Relaxed crystal structures

Pd3AlTaSe4 (P-43m), relaxed in r2SCAN:
{"group": "P-43m", "cell": {"a": 5.762}, "sites": [["Ta", "1a", 0, 0, 0], ["Al", "1b", 0.5, 0.5, 0.5], ["Pd", "3d", 0.5, 0, 0], ["Se", "4e", 0.2586, 0.2586, 0.2586]]}
